Relaxed crystal structures

Sr3RhSi (Amm2), relaxed in r2SCAN:
{"group": "Amm2", "cell": {"a": 4.82, "b": 4.25, "c": 16.139}, "sites": [["Rh", "2b", 0.5, 0, 0.036], ["Si", "2b", 0.5, 0, 0.4738], ["Sr", "2a", 0, 0, 0.6026], ["Sr", "2a", 0, 0, 0.9102], ["Sr", "2b", 0.5, 0, 0.2488]]}

Sr3RhSi (P4/nmm), relaxed in r2SCAN:
{"group": "P4/nmm", "origin": 2, "cell": {"a": 4.115, "c": 21.593}, "sites": [["Rh", "2a", 0.75, 0.25, 0], ["Si", "2c", 0.25, 0.25, 0.0558], ["Sr", "2c", 0.25, 0.25, 0.8758], ["Sr", "2c", 0.25, 0.25, 0.2772], ["Sr", "2c", 0.25, 0.25, 0.5743]]}

Na3RhSi (P4/nmm), relaxed in r2SCAN:
{"group": "P4/nmm", "origin": 2, "cell": {"a": 4.084, "c": 15.536}, "sites": [["Rh", "2a", 0.75, 0.25, 0], ["Si", "2c", 0.25, 0.25, 0.0772], ["Na", "2c", 0.25, 0.25, 0.8498], ["Na", "2c", 0.25, 0.25, 0.2885], ["Na", "2c", 0.25, 0.25, 0.57]]}

Sr3RhSi (P4/nmm), relaxed in PBEsol:
{"group": "P4/nmm", "origin": 2, "cell": {"a": 4.092, "c": 20.513}, "sites": [["Rh", "2a", 0.75, 0.25, 0], ["Si", "2c", 0.25, 0.25, 0.0596], ["Sr", "2c", 0.25, 0.25, 0.8729], ["Sr", "2c", 0.25, 0.25, 0.278], ["Sr", "2c", 0.25, 0.25, 0.5739]]}

Mg2RhSi (F-43m), relaxed in r2SCAN:
{"group": "F-43m", "cell": {"a": 6.195}, "sites": [["Si", "4a", 0, 0, 0], ["Rh", "4c", 0.25, 0.25, 0.25], ["Mg", "4b", 0.5, 0.5, 0.5], ["Mg", "4d", 0.75, 0.75, 0.75]]}

Na3RhSi (P4/mmm), relaxed in r2SCAN:
{"group": "P4/mmm", "cell": {"a": 4.081, "c": 31.93}, "sites": [["Na", "1a", 0, 0, 0], ["Si", "2h", 0.5, 0.5, 0.0379], ["Rh", "4i", 0, 0.5, 0.0756], ["Si", "2g", 0, 0, 0.1122], ["Na", "2h", 0.5, 0.5, 0.1497], ["Na", "2g", 0, 0, 0.2169], ["Na", "2h", 0.5, 0.5, 0.287], ["Na", "2g", 0, 0, 0.3584], ["Na", "2h", 0.5, 0.5, 0.4293], ["Na", "1b", 0, 0, 0.5]]}

Na3RhSi (P-6m2), relaxed in r2SCAN:
{"group": "P-6m2", "cell": {"a": 3.955, "c": 10.471}, "sites": [["Rh", "1c", "1/3", "2/3", 0], ["Si", "1e", "2/3", "1/3", 0], ["Na", "2g", 0, 0, 0.1999], ["Na", "1f", "2/3", "1/3", 0.5]]}
